Relaxed structures: P63/mcm Hf5Ge3(10-10) on P4/nmm SnO(001)

2 cells of Hf5Ge3(10-10) on 6 of SnO(001), with [0001] along [110]; the film is strained by +1.6% and −2.4% in the plane and +0.0% along its normal. The learned potential PET-MAD placed the film on the substrate, for up to three pairs of terminations. DFT then relaxed up to 6 Å on each side of the interface, with the rest of the substrate held and the rest of the film rigid, and the same atoms of each slab alone.

The interface (24 Ge, 40 Hf, 60 O and 60 Sn atoms), relaxed in r2SCAN+rVV10:
184
Lattice="3.7972 3.7972 0 -11.3917 11.3917 0 0 0 50.4" pbc="T T F"
Sn -0.005 1.901 7.233
Sn -3.802 5.698 7.233
Sn -0.005 5.698 7.233
Sn -7.599 9.496 7.233
Sn -3.802 9.496 7.233
Sn -7.599 13.293 7.233
O 1.893 1.902 8.396
O -0.006 3.801 8.395
O 3.792 3.801 8.395
O -1.905 5.699 8.396
O 1.893 5.699 8.396
O -3.803 7.598 8.395
O -0.006 7.598 8.395
O -5.702 9.496 8.396
O -1.905 9.496 8.396
O -7.6 11.395 8.395
O -3.803 11.395 8.395
O -5.702 13.294 8.396
Sn -1.903 3.8 9.548
Sn 1.894 3.801 9.548
Sn -5.7 7.598 9.548
Sn -1.903 7.598 9.548
Sn -9.497 11.395 9.548
Sn -5.7 11.395 9.548
Sn 0 1.899 12.139
Sn -3.797 5.696 12.139
Sn 0 5.696 12.139
Sn -7.594 9.493 12.139
Sn -3.797 9.493 12.139
Sn -7.594 13.29 12.139
O 0 0 13.291
O -1.899 1.899 13.291
O 1.899 1.899 13.291
O -3.797 3.797 13.291
O 0 3.797 13.291
O -5.696 5.696 13.291
O -1.899 5.696 13.291
O -7.594 7.594 13.291
O -3.797 7.594 13.291
O -9.493 9.493 13.291
O -5.696 9.493 13.291
O -7.594 11.392 13.291
Sn -1.899 3.797 14.442
Sn 1.899 3.797 14.442
Sn -5.696 7.594 14.442
Sn -1.899 7.594 14.442
Sn -9.493 11.392 14.442
Sn -5.696 11.392 14.442
Sn 0 1.899 16.91
Sn -3.797 5.696 16.91
Sn 0 5.696 16.91
Sn -7.594 9.493 16.91
Sn -3.797 9.493 16.91
Sn -7.594 13.29 16.91
O 0 0 18.061
O -1.899 1.899 18.061
O 1.899 1.899 18.061
O -3.797 3.797 18.061
O 0 3.797 18.061
O -5.696 5.696 18.061
O -1.899 5.696 18.061
O -7.594 7.594 18.061
O -3.797 7.594 18.061
O -9.493 9.493 18.061
O -5.696 9.493 18.061
O -7.594 11.392 18.061
Sn -1.899 3.797 19.213
Sn 1.899 3.797 19.213
Sn -5.696 7.594 19.213
Sn -1.899 7.594 19.213
Sn -9.493 11.392 19.213
Sn -5.696 11.392 19.213
Sn 0 1.899 21.68
Sn -3.797 5.696 21.68
Sn 0 5.696 21.68
Sn -7.594 9.493 21.68
Sn -3.797 9.493 21.68
Sn -7.594 13.29 21.68
O 0 0 22.832
O -1.899 1.899 22.832
O 1.899 1.899 22.832
O -3.797 3.797 22.832
O 0 3.797 22.832
O -5.696 5.696 22.832
O -1.899 5.696 22.832
O -7.594 7.594 22.832
O -3.797 7.594 22.832
O -9.493 9.493 22.832
O -5.696 9.493 22.832
O -7.594 11.392 22.832
Sn -1.899 3.797 23.984
Sn 1.899 3.797 23.984
Sn -5.696 7.594 23.984
Sn -1.899 7.594 23.984
Sn -9.493 11.392 23.984
Sn -5.696 11.392 23.984
Sn -0.059 5.577 26.437
Sn -7.475 9.551 26.437
Sn 0.102 1.817 26.471
Sn -3.778 5.56 26.545
Sn -3.718 9.388 26.474
Sn -7.458 13.271 26.542
O 1.898 5.533 27.432
O -7.435 7.592 27.431
O -0.01 3.697 27.621
O -0.018 7.421 27.603
O -9.319 9.513 27.603
O -5.598 9.5 27.624
O -1.927 5.519 27.75
O -3.771 7.49 27.666
O -7.415 11.422 27.748
O -9.391 13.261 27.661
O -1.868 9.373 27.752
O -11.274 11.36 27.751
Sn 1.949 3.8 28.694
Sn -5.703 7.541 28.693
Sn -1.892 3.595 28.786
Sn -5.495 11.385 28.787
Sn -1.86 7.455 28.881
Sn -9.354 11.356 28.877
Hf -1.909 1.946 31.22
Hf -3.841 11.405 31.22
Hf 1.431 2.327 31.277
Hf -4.224 8.064 31.277
Hf -3.083 4.975 31.677
Hf -1.215 6.919 31.666
Hf -8.815 10.71 31.663
Hf -6.872 12.578 31.68
Ge 3.714 3.858 31.984
Ge -0.381 4.225 31.994
Ge -5.754 5.781 31.985
Ge -6.122 9.876 31.995
Ge 0.859 6.72 33.632
Ge -3.218 7.007 33.647
Ge -8.616 8.638 33.632
Ge -8.905 12.711 33.647
Hf -0.23 2.13 33.969
Hf 1.677 4.019 33.962
Hf -5.916 7.818 33.966
Hf -4.026 9.725 33.965
Hf -4.738 4.746 34.548
Hf -1.401 5.201 34.548
Hf -7.097 10.897 34.548
Hf -6.645 14.232 34.547
Hf -2.574 2.585 36.281
Ge 0.085 3.724 36.282
Ge 3.264 4.324 36.281
Hf -3.571 7.36 36.282
Hf -8.27 8.28 36.281
Ge -5.611 9.42 36.282
Ge -2.432 10.02 36.281
Hf -9.267 13.055 36.282
Hf -1.41 5.213 38.006
Hf -0.94 8.527 38.008
Hf -7.106 10.909 38.006
Hf -6.636 14.223 38.008
Hf -0.227 2.123 38.574
Hf 1.673 4.021 38.577
Hf -5.923 7.819 38.574
Hf -4.023 9.717 38.577
Ge -2.91 2.912 38.962
Ge -3.237 7.03 38.961
Ge -8.605 8.607 38.962
Ge -8.933 12.726 38.961
Ge -0.066 0.068 40.478
Ge -0.385 4.182 40.479
Ge -5.762 5.763 40.478
Ge -6.081 9.877 40.479
Hf -3.075 4.971 40.868
Hf -1.177 6.87 40.863
Hf -8.771 10.667 40.868
Hf -6.872 12.566 40.863
Hf 1.417 2.377 41.487
Hf 1.925 5.666 41.489
Hf -4.279 8.072 41.487
Hf -3.771 11.362 41.489
Hf -0.802 4.598 43.088
Hf -5.347 5.349 43.087
Hf -6.498 10.294 43.088
Hf -11.042 11.045 43.087
Ge -2.796 6.601 43.174
Ge 0.449 7.144 43.178
Ge -8.492 12.297 43.174
Ge -5.247 12.84 43.178

The strained slab of P63/mcm Hf5Ge3(10-10) alone (24 Ge and 40 Hf atoms), relaxed in r2SCAN+rVV10:
64
Lattice="3.7972 3.7972 0 -11.3917 11.3917 0 0 0 25.6" pbc="T T F"
Hf -1.85 1.856 6.921
Hf 1.642 2.159 6.921
Hf -7.546 7.551 6.921
Hf -4.054 7.855 6.921
Ge -0.266 4.068 7.116
Ge -5.638 5.642 7.111
Ge -5.962 9.764 7.116
Ge -11.334 11.338 7.111
Hf -2.953 4.856 7.315
Hf -1.054 6.755 7.317
Hf -8.649 10.552 7.315
Hf -6.749 12.45 7.317
Ge -2.822 2.828 9.249
Ge -3.081 6.882 9.249
Ge -8.518 8.524 9.249
Ge -8.777 12.578 9.249
Hf -0.103 2.007 9.487
Hf 1.796 3.906 9.483
Hf -5.799 7.703 9.487
Hf -3.9 9.601 9.483
Hf -4.666 4.669 10.052
Hf -1.237 5.041 10.051
Hf -10.362 10.365 10.052
Hf -6.933 10.737 10.051
Hf -2.453 2.467 11.85
Ge 0.206 3.607 11.851
Ge 3.385 4.207 11.85
Hf -3.45 7.242 11.851
Hf -8.149 8.163 11.85
Ge -5.49 9.303 11.851
Ge -2.311 9.903 11.85
Hf -9.146 12.938 11.851
Hf -1.289 5.096 13.575
Hf -0.819 8.41 13.577
Hf -6.985 10.792 13.575
Hf -6.515 14.106 13.577
Hf -0.106 2.006 14.143
Hf 1.794 3.904 14.146
Hf -5.801 7.702 14.143
Hf -3.902 9.6 14.146
Ge -2.789 2.794 14.53
Ge -3.116 6.913 14.53
Ge -8.484 8.49 14.53
Ge -8.812 12.609 14.53
Ge -0.264 4.064 16.048
Ge -5.641 5.646 16.047
Ge -5.96 9.76 16.048
Ge -11.337 11.342 16.047
Hf -2.954 4.854 16.437
Hf -1.056 6.753 16.432
Hf -8.65 10.55 16.437
Hf -6.751 12.449 16.432
Hf -1.751 1.752 17.058
Hf 1.538 2.259 17.056
Hf -7.447 7.447 17.058
Hf -4.158 7.955 17.056
Ge -3.227 3.23 18.747
Hf -0.681 4.481 18.657
Hf -5.225 5.232 18.656
Ge -2.675 6.484 18.743
Ge -8.923 8.926 18.747
Hf -6.377 10.177 18.657
Hf -10.921 10.928 18.656
Ge -8.371 12.18 18.743

The interface (24 Ge, 40 Hf, 60 O and 60 Sn atoms), relaxed in r2SCAN+rVV10:
184
Lattice="3.7972 3.7972 0 -11.3917 11.3917 0 0 0 50.4" pbc="T T F"
Sn -0.005 1.901 7.142
Sn -3.802 5.698 7.142
Sn -0.005 5.698 7.142
Sn -7.599 9.496 7.142
Sn -3.802 9.496 7.142
Sn -7.599 13.293 7.142
O 1.893 1.902 8.305
O -0.006 3.801 8.304
O 3.792 3.801 8.304
O -1.905 5.699 8.305
O 1.893 5.699 8.305
O -3.803 7.598 8.304
O -0.006 7.598 8.304
O -5.702 9.496 8.305
O -1.905 9.496 8.305
O -7.6 11.395 8.304
O -3.803 11.395 8.304
O -5.702 13.294 8.305
Sn -1.903 3.8 9.457
Sn 1.894 3.801 9.457
Sn -5.7 7.598 9.457
Sn -1.903 7.598 9.457
Sn -9.497 11.395 9.457
Sn -5.7 11.395 9.457
Sn 0 1.899 12.048
Sn -3.797 5.696 12.048
Sn 0 5.696 12.048
Sn -7.594 9.493 12.048
Sn -3.797 9.493 12.048
Sn -7.594 13.29 12.048
O 0 0 13.2
O -1.899 1.899 13.2
O 1.899 1.899 13.2
O -3.797 3.797 13.2
O 0 3.797 13.2
O -5.696 5.696 13.2
O -1.899 5.696 13.2
O -7.594 7.594 13.2
O -3.797 7.594 13.2
O -9.493 9.493 13.2
O -5.696 9.493 13.2
O -7.594 11.392 13.2
Sn -1.899 3.797 14.351
Sn 1.899 3.797 14.351
Sn -5.696 7.594 14.351
Sn -1.899 7.594 14.351
Sn -9.493 11.392 14.351
Sn -5.696 11.392 14.351
Sn 0 1.899 16.819
Sn -3.797 5.696 16.819
Sn 0 5.696 16.819
Sn -7.594 9.493 16.819
Sn -3.797 9.493 16.819
Sn -7.594 13.29 16.819
O 0 0 17.97
O -1.899 1.899 17.97
O 1.899 1.899 17.97
O -3.797 3.797 17.97
O 0 3.797 17.97
O -5.696 5.696 17.97
O -1.899 5.696 17.97
O -7.594 7.594 17.97
O -3.797 7.594 17.97
O -9.493 9.493 17.97
O -5.696 9.493 17.97
O -7.594 11.392 17.97
Sn -1.899 3.797 19.122
Sn 1.899 3.797 19.122
Sn -5.696 7.594 19.122
Sn -1.899 7.594 19.122
Sn -9.493 11.392 19.122
Sn -5.696 11.392 19.122
Sn 0 1.899 21.589
Sn -3.797 5.696 21.589
Sn 0 5.696 21.589
Sn -7.594 9.493 21.589
Sn -3.797 9.493 21.589
Sn -7.594 13.29 21.589
O 0 0 22.741
O -1.899 1.899 22.741
O 1.899 1.899 22.741
O -3.797 3.797 22.741
O 0 3.797 22.741
O -5.696 5.696 22.741
O -1.899 5.696 22.741
O -7.594 7.594 22.741
O -3.797 7.594 22.741
O -9.493 9.493 22.741
O -5.696 9.493 22.741
O -7.594 11.392 22.741
Sn -1.899 3.797 23.893
Sn 1.899 3.797 23.893
Sn -5.696 7.594 23.893
Sn -1.899 7.594 23.893
Sn -9.493 11.392 23.893
Sn -5.696 11.392 23.893
Sn -0.055 1.954 26.233
Sn -7.533 13.227 26.232
Sn -3.746 5.645 26.636
Sn -0.023 5.721 26.605
Sn -7.561 9.462 26.603
Sn -3.837 9.536 26.635
O -9.489 13.285 27.213
O -7.592 15.185 27.21
O 0.076 3.756 27.582
O 1.943 5.623 27.582
O -9.528 9.558 27.577
O -7.661 11.427 27.58
O -5.69 5.692 27.662
O -3.791 7.591 27.661
O -1.852 5.665 27.891
O 0.031 7.548 27.892
O -7.615 7.634 27.89
O -5.732 9.517 27.891
Sn 2.054 3.643 28.549
Sn -9.64 11.536 28.548
Sn -1.725 3.626 28.888
Sn -5.674 7.576 28.894
Sn -1.909 7.606 28.895
Sn -5.858 11.555 28.884
Ge 1.021 4.679 31.045
Ge -8.595 10.502 31.044
Ge -3.039 4.943 31.139
Ge -4.539 10.242 31.142
Hf -11.382 11.388 31.207
Hf -9.483 13.287 31.209
Hf -5.688 5.693 31.389
Hf -3.789 7.592 31.389
Hf -1.155 3.058 31.702
Hf -6.424 12.128 31.686
Hf -0.688 6.39 32.137
Hf -6.889 8.794 32.146
Ge 0.322 1.583 33.577
Ge -7.892 13.595 33.576
Hf 1.481 4.221 33.678
Ge -5.357 7.263 33.708
Ge -2.215 7.916 33.707
Hf -9.052 10.957 33.678
Hf -3.35 5.255 33.756
Hf -4.222 9.924 33.758
Hf -1.189 3.096 35.324
Hf -6.379 12.08 35.323
Hf -0.702 6.404 35.417
Hf -6.864 8.77 35.426
Hf -5.683 5.689 35.974
Hf -3.784 7.587 35.975
Hf -11.379 11.384 35.974
Hf -9.48 13.283 35.975
Ge 1.123 4.585 36.353
Ge -2.995 4.896 36.353
Ge -4.573 10.281 36.353
Ge -8.691 10.592 36.353
Ge -0.148 2.049 37.878
Ge -1.726 7.435 37.877
Ge -5.844 7.744 37.878
Ge -7.421 13.13 37.877
Hf -2.836 2.841 38.258
Hf -0.937 4.74 38.254
Hf -8.532 8.537 38.258
Hf -6.633 10.436 38.254
Hf 2.152 3.55 38.831
Hf -4.025 5.933 38.831
Hf -3.543 9.246 38.831
Hf -9.721 11.628 38.831
Hf -0.473 2.376 40.54
Hf -1.407 7.109 40.541
Hf -6.169 8.072 40.54
Hf -7.103 12.805 40.541
Ge -2.542 4.452 40.563
Ge 0.668 5.032 40.562
Ge -8.238 10.147 40.563
Ge -5.028 10.728 40.562
Hf 2.133 3.559 42.336
Hf -4.014 5.91 42.343
Hf -3.563 9.255 42.336
Hf -9.71 11.606 42.343
Hf 0.954 6.639 42.848
Hf -4.741 12.335 42.848
Hf -0.938 4.737 42.854
Hf -6.634 10.432 42.854
Ge -0.156 2.05 43.261
Ge -1.726 7.419 43.267
Ge -5.851 7.746 43.261
Ge -7.422 13.115 43.267

The strained slab of P63/mcm Hf5Ge3(10-10) alone (24 Ge and 40 Hf atoms), relaxed in r2SCAN+rVV10:
64
Lattice="3.7972 3.7972 0 -11.3917 11.3917 0 0 0 25.6" pbc="T T F"
Ge 1.131 4.575 6.669
Ge -3.01 4.919 6.655
Ge -4.565 10.27 6.668
Ge -8.706 10.614 6.657
Hf -5.687 5.696 7.092
Hf -3.786 7.595 7.091
Hf -11.383 11.392 7.093
Hf -9.482 13.291 7.091
Hf -1.19 3.098 7.612
Hf -0.696 6.404 7.572
Hf -6.885 8.792 7.607
Hf -6.39 12.098 7.577
Ge 0.308 1.602 9.36
Hf 1.472 4.234 9.387
Hf -3.338 5.245 9.378
Ge -5.388 7.298 9.36
Ge -2.175 7.879 9.356
Hf -4.225 9.931 9.386
Hf -9.034 10.941 9.38
Ge -7.871 13.576 9.356
Hf -1.18 3.091 11.09
Hf -0.686 6.389 11.085
Hf -6.877 8.787 11.09
Hf -6.382 12.085 11.085
Hf -5.68 5.69 11.66
Hf -3.782 7.588 11.661
Hf -11.376 11.386 11.66
Hf -9.477 13.284 11.661
Ge 1.125 4.586 12.039
Ge -2.993 4.897 12.039
Ge -4.571 10.282 12.039
Ge -8.688 10.593 12.039
Ge -0.146 2.05 13.564
Ge -1.723 7.436 13.563
Ge -5.842 7.746 13.564
Ge -7.419 13.132 13.563
Hf -2.833 2.843 13.944
Hf -0.935 4.742 13.94
Hf -8.529 8.538 13.944
Hf -6.631 10.438 13.94
Hf 2.155 3.551 14.517
Hf -4.023 5.934 14.517
Hf -3.541 9.247 14.517
Hf -9.719 11.63 14.517
Hf -0.471 2.378 16.226
Ge -2.54 4.453 16.249
Ge 0.67 5.033 16.247
Hf -1.405 7.111 16.227
Hf -6.167 8.073 16.226
Ge -8.236 10.149 16.249
Ge -5.025 10.729 16.247
Hf -7.101 12.807 16.227
Hf 2.135 3.561 18.022
Hf -4.012 5.912 18.029
Hf -3.561 9.257 18.022
Hf -9.708 11.607 18.029
Hf -2.841 2.843 18.534
Hf -0.936 4.738 18.54
Hf -8.536 8.539 18.534
Hf -6.632 10.434 18.54
Ge -0.153 2.051 18.947
Ge -5.849 7.747 18.947
Ge -1.724 7.42 18.953
Ge -7.42 13.116 18.953

The interface (24 Ge, 40 Hf, 60 O and 60 Sn atoms), relaxed in r2SCAN+rVV10:
184
Lattice="3.7972 3.7972 0 -11.3917 11.3917 0 0 0 50.4" pbc="T T F"
Sn -0.005 1.901 7.046
Sn -3.802 5.698 7.046
Sn -0.005 5.698 7.046
Sn -7.599 9.496 7.046
Sn -3.802 9.496 7.046
Sn -7.599 13.293 7.046
O 1.893 1.902 8.208
O -0.006 3.801 8.208
O 3.792 3.801 8.208
O -1.905 5.699 8.208
O 1.893 5.699 8.208
O -3.803 7.598 8.208
O -0.006 7.598 8.208
O -5.702 9.496 8.208
O -1.905 9.496 8.208
O -7.6 11.395 8.208
O -3.803 11.395 8.208
O -5.702 13.294 8.208
Sn -1.903 3.8 9.36
Sn 1.894 3.801 9.36
Sn -5.7 7.598 9.36
Sn -1.903 7.598 9.36
Sn -9.497 11.395 9.36
Sn -5.7 11.395 9.36
Sn 0 1.899 11.952
Sn -3.797 5.696 11.952
Sn 0 5.696 11.952
Sn -7.594 9.493 11.952
Sn -3.797 9.493 11.952
Sn -7.594 13.29 11.952
O 0 0 13.103
O -1.899 1.899 13.103
O 1.899 1.899 13.103
O -3.797 3.797 13.103
O 0 3.797 13.103
O -5.696 5.696 13.103
O -1.899 5.696 13.103
O -7.594 7.594 13.103
O -3.797 7.594 13.103
O -9.493 9.493 13.103
O -5.696 9.493 13.103
O -7.594 11.392 13.103
Sn -1.899 3.797 14.255
Sn 1.899 3.797 14.255
Sn -5.696 7.594 14.255
Sn -1.899 7.594 14.255
Sn -9.493 11.392 14.255
Sn -5.696 11.392 14.255
Sn 0 1.899 16.723
Sn -3.797 5.696 16.723
Sn 0 5.696 16.723
Sn -7.594 9.493 16.723
Sn -3.797 9.493 16.723
Sn -7.594 13.29 16.723
O 0 0 17.874
O -1.899 1.899 17.874
O 1.899 1.899 17.874
O -3.797 3.797 17.874
O 0 3.797 17.874
O -5.696 5.696 17.874
O -1.899 5.696 17.874
O -7.594 7.594 17.874
O -3.797 7.594 17.874
O -9.493 9.493 17.874
O -5.696 9.493 17.874
O -7.594 11.392 17.874
Sn -1.899 3.797 19.026
Sn 1.899 3.797 19.026
Sn -5.696 7.594 19.026
Sn -1.899 7.594 19.026
Sn -9.493 11.392 19.026
Sn -5.696 11.392 19.026
Sn 0 1.899 21.493
Sn -3.797 5.696 21.493
Sn 0 5.696 21.493
Sn -7.594 9.493 21.493
Sn -3.797 9.493 21.493
Sn -7.594 13.29 21.493
O 0 0 22.645
O -1.899 1.899 22.645
O 1.899 1.899 22.645
O -3.797 3.797 22.645
O 0 3.797 22.645
O -5.696 5.696 22.645
O -1.899 5.696 22.645
O -7.594 7.594 22.645
O -3.797 7.594 22.645
O -9.493 9.493 22.645
O -5.696 9.493 22.645
O -7.594 11.392 22.645
Sn -1.899 3.797 23.797
Sn 1.899 3.797 23.797
Sn -5.696 7.594 23.797
Sn -1.899 7.594 23.797
Sn -9.493 11.392 23.797
Sn -5.696 11.392 23.797
Sn -0.078 1.807 26.497
Sn -3.99 5.533 26.503
Sn -3.706 9.572 26.496
Sn -7.43 13.483 26.504
Sn -0.259 5.436 26.562
Sn -7.335 9.752 26.563
O 1.956 1.979 27.362
O -3.877 7.538 27.362
O 1.68 5.418 27.6
O -7.317 7.812 27.6
O -2.214 5.358 27.723
O -0.361 7.281 27.722
O -9.179 9.854 27.724
O -7.255 11.708 27.723
O 0.055 0.065 27.821
O -0.239 3.563 27.792
O -1.963 9.437 27.82
O -5.461 9.731 27.792
Sn -2.162 3.524 28.783
Sn 1.844 3.64 28.82
Sn -5.538 7.649 28.82
Sn -5.421 11.654 28.784
Sn -2.136 7.438 28.859
Sn -9.336 11.63 28.86
Ge -4.744 4.856 31.341
Ge -6.751 14.24 31.342
Ge -1.554 5.434 31.366
Hf -3.723 7.498 31.376
Ge -7.331 11.05 31.366
Hf -9.394 13.219 31.376
Hf -2.737 2.753 31.503
Hf -4.649 12.232 31.503
Hf -0.595 0.609 33.08
Hf -0.103 3.906 33.112
Hf -5.802 9.599 33.112
Hf -2.505 10.091 33.079
Hf -1.304 7.044 33.639
Hf -8.94 10.8 33.64
Hf -3.168 5.1 33.666
Hf -6.996 12.663 33.665
Ge 1.718 2.093 34.064
Ge -2.413 2.413 34.114
Ge -3.988 7.779 34.064
Ge -8.107 8.111 34.114
Ge -1.13 4.95 35.584
Ge -5.253 5.266 35.584
Ge -6.842 10.629 35.584
Ge -7.166 14.745 35.584
Hf -0.346 2.25 35.973
Hf 1.551 4.145 35.986
Hf -6.04 7.945 35.982
Hf -4.145 9.843 35.976
Hf -3.437 3.445 36.54
Hf -2.965 6.759 36.541
Hf -9.133 9.141 36.54
Hf -8.661 12.455 36.541
Ge -1.942 1.956 38.267
Ge 1.238 2.556 38.266
Hf -0.803 4.614 38.267
Ge -7.637 7.652 38.267
Ge -4.458 8.252 38.266
Hf -1.801 9.389 38.267
Hf -6.499 10.31 38.267
Hf -7.497 15.085 38.267
Hf -3.42 3.42 40.016
Hf -2.989 6.781 40.013
Hf -9.115 9.115 40.016
Hf -8.685 12.477 40.013
Hf -0.356 2.254 40.62
Hf 1.542 4.153 40.62
Hf -6.052 7.949 40.62
Hf -4.154 9.849 40.62
Ge -1.166 4.963 40.873
Ge -1.444 9.034 40.875
Ge -6.862 10.659 40.873
Ge -7.14 14.73 40.875
Ge 1.689 2.109 42.722
Ge -2.393 2.399 42.73
Ge -4.007 7.805 42.722
Ge -8.089 8.095 42.73
Hf -3.205 5.101 42.822
Hf -1.303 6.997 42.825
Hf -8.901 10.797 42.822
Hf -6.999 12.693 42.825
Hf -0.221 4.026 43.26
Hf 3.31 4.282 43.265
Hf -5.917 9.722 43.26
Hf -2.385 9.978 43.265

The strained slab of P63/mcm Hf5Ge3(10-10) alone (24 Ge and 40 Hf atoms), relaxed in r2SCAN+rVV10:
64
Lattice="3.7972 3.7972 0 -11.3917 11.3917 0 0 0 25.6" pbc="T T F"
Ge -4.808 4.815 6.839
Ge -1.615 5.418 6.839
Ge -10.504 10.511 6.839
Ge -7.311 11.114 6.839
Hf -2.805 2.811 6.975
Hf -3.619 7.423 6.975
Hf -8.501 8.506 6.975
Hf -9.315 13.118 6.975
Hf -0.606 0.612 8.56
Hf -0.121 3.925 8.56
Hf -6.302 6.308 8.56
Hf -5.817 9.62 8.56
Hf -3.212 5.116 9.164
Hf -1.313 7.015 9.163
Hf -8.908 10.812 9.164
Hf -7.009 12.711 9.163
Ge 1.691 2.113 9.57
Ge -2.419 2.424 9.569
Ge -4.005 7.809 9.57
Ge -8.114 8.12 9.569
Ge -1.149 4.955 11.068
Ge -5.275 5.277 11.069
Ge -6.845 10.651 11.068
Ge -10.971 10.973 11.069
Hf -0.364 2.268 11.458
Hf 1.535 4.167 11.461
Hf -6.06 7.964 11.458
Hf -4.161 9.863 11.461
Hf -3.448 3.459 12.024
Hf -2.976 6.773 12.024
Hf -9.144 9.155 12.024
Hf -8.672 12.469 12.024
Ge -1.953 1.97 13.75
Ge 1.227 2.57 13.75
Hf -0.814 4.628 13.75
Ge -7.648 7.666 13.75
Ge -4.469 8.266 13.75
Hf -1.812 9.403 13.751
Hf -6.51 10.324 13.75
Hf -7.508 15.099 13.751
Hf -3.431 3.434 15.5
Hf -3 6.795 15.496
Hf -9.126 9.129 15.5
Hf -8.696 12.491 15.496
Hf -0.367 2.268 16.104
Hf 1.531 4.167 16.104
Hf -6.063 7.963 16.104
Hf -4.164 9.863 16.104
Ge -1.177 4.977 16.357
Ge -1.455 9.048 16.358
Ge -6.873 10.673 16.357
Ge -7.151 14.744 16.358
Ge 1.678 2.123 18.206
Ge -2.404 2.413 18.214
Ge -4.018 7.819 18.206
Ge -8.1 8.109 18.214
Hf -3.216 5.115 18.306
Hf -1.314 7.011 18.308
Hf -8.912 10.81 18.306
Hf -7.01 12.707 18.308
Hf -0.498 0.498 18.748
Hf -0.232 4.04 18.744
Hf -6.194 6.194 18.748
Hf -5.928 9.736 18.744
